Relaxed point defects in SeO2 (I4/m)

Each is one defect in a periodic cell, named by the atoms that it adds and removes. Nearby atoms may have rearranged, and its site needn't be the most stable one. Unless it was free, the lattice is the bulk crystal's, which may come from another functional.

F in place of one O atom (FO31Se16, charge +1), loosely relaxed in r2SCAN+rVV10:
48
Lattice="0 0 10.1943 7.0978 -7.0978 2.5486 7.0978 7.0978 2.5486" pbc="T T T"
O 5.678 -0.325 2.49
Se 5.437 1.294 2.539
Se 4.482 -2.805 2.584
O 4.406 4.064 2.629
O 5.827 -2.872 3.793
O 4.21 1.331 3.844
O 8.562 2.857 3.79
O 10.075 -1.294 3.855
O 3.151 -2.699 5.078
Se 5.872 -1.621 5.096
O 7.492 -1.386 5.119
O 6.74 1.482 5.098
Se 4.255 2.674 5.079
Se 9.944 -2.576 5.151
Se 8.357 1.604 5.174
O 11.096 2.732 5.154
O 5.786 -2.903 6.358
O 9.982 -1.221 6.39
O 4.08 1.428 6.379
O 8.466 2.923 6.362
O 9.805 -3.911 7.564
Se 4.482 -2.823 7.609
O 5.592 -0.326 7.604
Se 5.373 1.295 7.633
Se 9.806 2.834 7.601
Se 8.75 -1.233 7.685
O 4.398 4.063 7.699
O 8.501 0.406 7.751
O 5.746 -2.887 8.907
O 10.022 -1.313 8.945
O 4.139 1.379 8.94
O 8.508 2.907 8.887
Se 8.348 1.524 9.986
F 3.105 -2.925 10.116
O 6.731 1.431 10.067
Se 9.935 -2.582 10.247
Se 5.828 -1.626 10.193
O 7.45 -1.428 10.233
Se 4.273 2.684 10.192
O 11.113 2.711 10.179
O 5.671 -2.938 11.426
O 9.991 -1.217 11.48
O 4.151 1.417 11.475
O 8.498 2.768 11.457
O 9.825 -3.885 12.749
Se 9.649 2.471 12.685
Se 8.8 -1.2 12.805
O 8.562 0.444 12.842

F in place of one O atom (FO31Se16, charge -1), loosely relaxed in r2SCAN+rVV10:
48
Lattice="0 0 10.1943 7.0978 -7.0978 2.5486 7.0978 7.0978 2.5486" pbc="T T T"
O 5.675 -0.444 2.408
Se 4.355 -2.755 2.535
Se 5.501 1.178 2.508
O 4.465 4.017 2.653
O 5.76 -2.999 3.632
O 10.136 -1.382 3.838
O 4.269 1.188 3.848
O 7.936 2.812 3.937
O 7.603 -1.544 4.836
O 3.012 -2.673 5.047
Se 5.977 -1.795 5.005
Se 4.302 2.555 5.039
Se 9.993 -2.623 5.14
O 10.793 2.842 5.098
Se 8.246 1.601 5.163
O 6.659 1.189 5.356
O 5.982 -3.01 6.22
O 10.016 -1.283 6.386
O 4.143 1.422 6.439
O 8.299 2.852 6.489
O 9.838 -4.075 7.515
Se 4.481 -2.732 7.547
O 5.735 -0.346 7.61
Se 5.531 1.269 7.615
Se 9.647 2.863 7.7
Se 8.858 -1.303 7.769
O 8.655 0.307 7.923
O 4.541 4.021 7.901
O 5.856 -2.855 8.756
O 10.241 -1.538 8.922
O 4.311 1.314 8.972
O 8.372 2.99 9.005
F 3.413 -2.16 9.137
Se 5.875 -1.676 10.105
O 11.067 2.821 10.074
Se 4.38 2.64 10.181
Se 10.062 -2.645 10.346
O 7.499 -1.664 10.321
O 6.823 1.401 10.364
Se 8.397 1.882 10.436
O 5.372 -3.001 11.259
O 10.028 -1.239 11.464
O 4.185 1.394 11.498
O 8.153 3.292 11.553
O 9.915 -3.968 12.703
Se 8.782 -1.238 12.814
O 8.561 0.375 12.869
Se 9.252 3.45 12.986

F in place of one O atom (FO31Se16, atomic moments summing to 0.7 μB), loosely relaxed in r2SCAN+rVV10:
48
Lattice="0 0 10.1943 7.0978 -7.0978 2.5486 7.0978 7.0978 2.5486" pbc="T T T"
O 5.688 -0.367 2.517
Se 5.404 1.245 2.543
Se 4.58 -2.855 2.607
O 4.334 3.984 2.587
O 10.036 -1.311 3.842
O 4.159 1.267 3.825
O 8.616 2.882 3.781
O 5.896 -2.854 3.852
O 6.731 1.554 5.017
O 3.146 -2.691 5.115
Se 9.885 -2.592 5.116
Se 5.877 -1.605 5.145
Se 8.363 1.67 5.072
Se 4.172 2.616 5.058
O 7.488 -1.318 5.173
O 11.224 2.681 5.288
O 4.028 1.366 6.348
O 5.813 -2.917 6.386
O 9.994 -1.279 6.386
O 8.465 2.951 6.352
O 9.711 -4.011 7.541
O 5.583 -0.355 7.559
Se 5.336 1.262 7.608
Se 9.756 2.854 7.615
Se 4.552 -2.872 7.685
Se 8.768 -1.231 7.7
O 4.395 3.984 7.716
O 8.585 0.402 7.792
O 5.913 -2.927 8.913
O 10.078 -1.404 8.92
O 4.06 1.328 8.891
O 8.44 2.982 8.894
O 6.579 1.268 9.787
Se 8.148 1.643 10.029
O 3.384 -2.832 10.25
Se 5.911 -1.719 10.238
Se 4.228 2.595 10.181
O 11.192 2.663 10.219
Se 9.936 -2.627 10.252
O 7.528 -1.438 10.268
F 7.777 2.873 11.257
O 4.135 1.304 11.449
O 5.864 -2.998 11.519
O 10.024 -1.291 11.474
O 9.783 -3.97 12.775
Se 8.757 -1.206 12.761
O 8.551 0.415 12.762
Se 10.03 2.671 12.836

F in place of one O atom (FO31Se16, charge -3), loosely relaxed in r2SCAN+rVV10:
48
Lattice="0 0 10.1943 7.0978 -7.0978 2.5486 7.0978 7.0978 2.5486" pbc="T T T"
Se 5.582 1.352 2.411
O 4.591 4.008 2.352
O 5.943 -0.234 2.465
Se 4.808 -2.811 2.734
O 10.191 -1.278 3.75
O 4.391 1.3 3.817
O 6.134 -3.055 3.942
O 7.339 2.584 3.885
Se 10.12 -2.622 4.974
O 2.998 -2.641 5.109
Se 8.003 1.664 5.084
Se 4.381 2.52 5.128
O 11.346 2.763 5.196
O 7.782 -1.442 5.255
Se 6.134 -1.867 5.383
O 6.563 1.167 5.829
O 8.484 3.113 6.155
O 10.288 -1.437 6.317
O 4.08 1.296 6.412
O 6.127 -2.993 6.579
O 9.921 -4.065 7.536
Se 8.865 -1.347 7.471
Se 9.639 2.894 7.521
O 8.683 0.262 7.553
O 4.484 3.951 7.647
Se 5.404 1.148 7.692
O 5.499 -0.476 7.797
Se 3.897 -2.927 8.07
O 8.204 2.807 8.651
O 10.159 -1.44 8.837
O 3.955 1.293 8.929
O 5.309 -3.176 9.195
O 7.518 -1.772 9.782
O 10.747 2.652 10.002
Se 10.016 -2.653 10.116
O 6.677 1.296 10.135
Se 5.923 -1.76 10.18
Se 8.274 1.78 10.165
Se 4.205 2.529 10.159
F 3.576 -1.993 10.994
O 8.057 3.157 11.195
O 10.096 -1.342 11.364
O 4.12 1.305 11.48
O 6.113 -2.831 11.612
Se 9.325 3.988 12.419
O 8.763 0.462 12.636
Se 8.879 -1.153 12.702
O 9.769 -3.963 12.806

F in place of one O atom (FO31Se16, charge -2, atomic moments summing to 0.7 μB), loosely relaxed in r2SCAN+rVV10:
48
Lattice="0 0 10.1943 7.0978 -7.0978 2.5486 7.0978 7.0978 2.5486" pbc="T T T"
O 5.936 -0.292 2.438
Se 5.59 1.303 2.415
O 4.513 3.999 2.426
Se 4.69 -2.78 2.725
O 10.099 -1.285 3.809
O 4.434 1.243 3.825
O 7.498 2.622 3.852
O 6.028 -2.94 3.957
Se 10.044 -2.633 5.036
O 3.136 -2.686 5.127
Se 8.066 1.695 5.081
Se 4.398 2.527 5.091
O 11.264 2.778 5.26
Se 5.983 -1.777 5.365
O 7.621 -1.49 5.38
O 6.596 1.228 5.779
O 8.517 3.151 6.199
O 10.18 -1.399 6.345
O 4.111 1.322 6.4
O 5.864 -3 6.573
O 9.934 -4.084 7.481
Se 9.688 2.87 7.503
Se 8.846 -1.341 7.589
O 5.534 -0.473 7.739
O 8.649 0.268 7.685
Se 5.433 1.16 7.666
O 4.528 3.924 7.654
Se 4.202 -2.959 7.781
O 8.303 2.89 8.71
O 10.175 -1.463 8.877
O 4.018 1.28 8.924
O 5.365 -3.165 9.144
O 7.515 -1.768 9.91
O 10.926 2.578 10.001
O 6.735 1.287 10.087
Se 8.32 1.765 10.128
Se 10.06 -2.69 10.16
Se 5.901 -1.759 10.205
Se 4.232 2.522 10.164
F 3.462 -1.971 10.882
O 8.046 3.098 11.265
O 10.16 -1.4 11.417
O 4.157 1.278 11.476
O 5.974 -2.882 11.609
Se 9.212 4.223 12.205
O 8.755 0.427 12.598
Se 8.873 -1.187 12.681
O 9.79 -3.998 12.801

F in place of one O atom (FO31Se16, charge +1), loosely relaxed in HSE06:
48
Lattice="0 0 10.1943 7.0978 -7.0978 2.5486 7.0978 7.0978 2.5486" pbc="T T T"
O 5.625 -0.32 2.494
Se 5.364 1.281 2.529
Se 4.52 -2.824 2.586
O 4.415 4.059 2.635
O 5.839 -2.892 3.796
O 4.141 1.344 3.821
O 8.542 2.84 3.784
O 10.113 -1.277 3.87
O 3.15 -2.69 5.073
Se 5.888 -1.665 5.097
O 7.491 -1.405 5.116
O 6.73 1.513 5.109
Se 4.228 2.644 5.066
Se 9.972 -2.55 5.163
Se 8.334 1.643 5.183
O 11.104 2.735 5.167
O 5.798 -2.934 6.359
O 10.028 -1.231 6.403
O 4.055 1.412 6.355
O 8.463 2.962 6.355
O 9.798 -3.912 7.566
Se 4.52 -2.841 7.61
O 5.541 -0.326 7.606
Se 5.313 1.281 7.623
Se 9.777 2.863 7.598
Se 8.816 -1.215 7.697
O 8.561 0.406 7.739
O 4.398 4.052 7.714
O 5.758 -2.919 8.913
O 4.085 1.373 8.918
O 8.503 2.945 8.89
O 10.062 -1.305 8.965
O 6.733 1.467 10.05
Se 8.337 1.586 9.997
F 3.039 -2.911 10.126
Se 5.851 -1.678 10.194
O 7.456 -1.451 10.223
Se 4.237 2.648 10.175
O 11.119 2.714 10.184
Se 9.958 -2.555 10.252
O 5.696 -2.959 11.435
O 10.049 -1.224 11.492
O 4.106 1.395 11.453
O 8.483 2.769 11.463
O 9.814 -3.883 12.742
Se 9.627 2.493 12.691
Se 8.879 -1.182 12.809
O 8.635 0.454 12.836

F in place of one O atom (FO31Se16, atomic moments summing to 0.7 μB), relaxed in HSE06:
48
Lattice="0 0 10.1943 7.0978 -7.0978 2.5486 7.0978 7.0978 2.5486" pbc="T T T"
Se 4.451 -2.74 2.519
O 5.682 -0.371 2.502
Se 5.412 1.228 2.547
O 4.426 3.988 2.61
O 5.729 -2.982 3.731
O 4.182 1.261 3.842
O 10.126 -1.344 3.854
O 8.11 2.817 3.857
O 7.518 -1.556 4.992
O 10.865 2.882 5.044
O 3.034 -2.638 5.056
Se 9.985 -2.599 5.126
Se 5.908 -1.754 5.051
Se 4.248 2.565 5.084
Se 8.264 1.643 5.192
O 6.681 1.296 5.286
O 5.805 -3.002 6.286
O 10.061 -1.306 6.388
O 4.104 1.356 6.398
O 8.345 2.925 6.434
O 9.812 -4.019 7.587
Se 4.513 -2.806 7.589
O 5.665 -0.346 7.624
Se 5.403 1.252 7.633
Se 9.678 2.909 7.649
Se 8.876 -1.251 7.717
O 8.671 0.359 7.789
O 4.445 3.97 7.771
O 5.839 -2.907 8.815
O 10.158 -1.422 8.949
O 4.186 1.301 8.952
O 8.431 2.997 8.958
F 3.349 -2.315 9.516
Se 5.895 -1.696 10.12
O 11.078 2.763 10.141
O 7.508 -1.574 10.249
Se 4.28 2.59 10.193
Se 10.005 -2.619 10.278
O 6.823 1.46 10.264
Se 8.403 1.801 10.267
O 5.582 -2.976 11.359
O 10.09 -1.292 11.481
O 4.152 1.339 11.48
O 8.351 3.144 11.532
O 9.842 -3.984 12.739
Se 8.864 -1.197 12.782
O 8.672 0.414 12.799
Se 9.444 3.164 12.887

F in place of one O atom (FO31Se16, charge -1), loosely relaxed in HSE06:
48
Lattice="0 0 10.1943 7.0978 -7.0978 2.5486 7.0978 7.0978 2.5486" pbc="T T T"
O 5.646 -0.428 2.399
Se 4.394 -2.798 2.535
Se 5.452 1.176 2.493
O 4.471 4.006 2.651
O 5.765 -3.041 3.637
O 4.244 1.202 3.826
O 10.154 -1.384 3.863
O 7.908 2.866 3.943
O 7.599 -1.594 4.839
O 3.008 -2.666 5.049
Se 5.992 -1.854 5.004
Se 4.298 2.533 5.03
O 10.807 2.83 5.111
Se 10.018 -2.608 5.155
Se 8.231 1.667 5.161
O 6.671 1.216 5.362
O 5.972 -3.056 6.215
O 10.058 -1.302 6.408
O 4.136 1.402 6.407
O 8.295 2.885 6.494
O 9.854 -4.065 7.52
Se 4.503 -2.765 7.549
O 5.708 -0.338 7.618
Se 5.481 1.259 7.603
Se 9.626 2.886 7.702
Se 8.916 -1.295 7.781
O 8.7 0.301 7.902
O 4.539 4.02 7.895
O 5.853 -2.893 8.759
O 4.265 1.316 8.942
O 10.254 -1.511 8.956
O 8.384 3.028 9.007
F 3.433 -2.212 9.123
Se 5.881 -1.737 10.106
O 11.068 2.807 10.065
Se 4.344 2.61 10.163
O 7.49 -1.707 10.322
Se 10.079 -2.618 10.357
O 6.826 1.459 10.357
Se 8.374 1.965 10.45
O 5.391 -3.037 11.268
O 10.065 -1.249 11.494
O 4.162 1.385 11.474
O 8.112 3.362 11.548
O 9.896 -3.978 12.695
Se 8.834 -1.228 12.829
O 8.602 0.369 12.877
Se 9.192 3.541 12.978

F in place of one O atom (FO31Se16, charge -2, atomic moments summing to 0.7 μB), loosely relaxed in HSE06:
48
Lattice="0 0 10.1943 7.0978 -7.0978 2.5486 7.0978 7.0978 2.5486" pbc="T T T"
O 5.853 -0.331 2.484
Se 5.512 1.252 2.457
O 4.516 3.98 2.499
Se 4.635 -2.847 2.65
O 10.165 -1.331 3.825
O 4.342 1.239 3.831
O 5.949 -3.025 3.907
O 7.457 2.755 3.895
O 3.136 -2.703 5.12
Se 10.072 -2.625 5.073
Se 8.037 1.801 5.068
Se 4.365 2.502 5.104
Se 5.984 -1.831 5.24
O 11.196 2.734 5.174
O 7.597 -1.584 5.264
O 6.599 1.222 5.735
O 8.429 3.171 6.274
O 10.182 -1.388 6.366
O 4.118 1.317 6.414
O 5.856 -3.043 6.497
O 9.921 -4.083 7.547
Se 9.619 2.885 7.531
Se 8.906 -1.316 7.639
Se 5.453 1.139 7.632
Se 4.368 -2.997 7.653
O 5.561 -0.479 7.678
O 8.699 0.278 7.709
O 4.518 3.938 7.678
O 8.315 2.956 8.762
O 10.187 -1.456 8.909
O 4.091 1.247 8.926
O 5.475 -3.16 9.058
O 7.539 -1.805 9.972
O 11.051 2.552 10
O 6.752 1.328 10.125
Se 10.068 -2.67 10.207
Se 5.924 -1.817 10.183
Se 8.285 1.912 10.233
Se 4.263 2.485 10.156
F 3.47 -1.935 10.863
O 7.929 3.255 11.259
O 10.167 -1.382 11.444
O 4.149 1.271 11.478
O 5.918 -2.944 11.564
Se 9.194 4.361 12.159
Se 8.923 -1.189 12.734
O 8.779 0.409 12.687
O 9.836 -4.031 12.759

F in place of one O atom (FO31Se16, charge -3), loosely relaxed in HSE06:
48
Lattice="0 0 10.1943 7.0978 -7.0978 2.5486 7.0978 7.0978 2.5486" pbc="T T T"
Se 5.53 1.325 2.415
O 4.578 4.008 2.379
O 5.902 -0.244 2.455
Se 4.832 -2.855 2.738
O 10.222 -1.288 3.754
O 4.372 1.283 3.819
O 6.145 -3.077 3.923
O 7.321 2.652 3.899
Se 10.127 -2.599 4.988
O 2.986 -2.626 5.104
Se 7.981 1.741 5.084
Se 4.368 2.5 5.117
O 7.788 -1.476 5.238
O 11.354 2.736 5.219
Se 6.164 -1.91 5.368
O 6.574 1.223 5.838
O 8.456 3.154 6.171
O 10.294 -1.423 6.319
O 4.075 1.302 6.404
O 6.139 -3.026 6.551
O 9.929 -4.07 7.522
Se 8.915 -1.334 7.491
Se 9.599 2.931 7.514
O 8.733 0.26 7.572
O 4.482 3.956 7.649
Se 5.368 1.155 7.685
O 5.478 -0.451 7.78
Se 3.896 -2.957 8.081
O 8.203 2.856 8.652
O 10.174 -1.45 8.845
O 3.95 1.301 8.929
O 5.293 -3.216 9.198
O 7.509 -1.868 9.783
O 10.744 2.642 10.017
Se 10.031 -2.639 10.132
O 6.685 1.347 10.124
Se 5.927 -1.844 10.18
Se 8.261 1.846 10.157
Se 4.196 2.513 10.162
F 3.568 -1.998 10.971
O 8.062 3.212 11.17
O 10.118 -1.347 11.372
O 4.108 1.3 11.478
O 6.093 -2.894 11.606
Se 9.321 4.035 12.395
O 8.8 0.451 12.649
Se 8.93 -1.147 12.713
O 9.78 -3.971 12.812
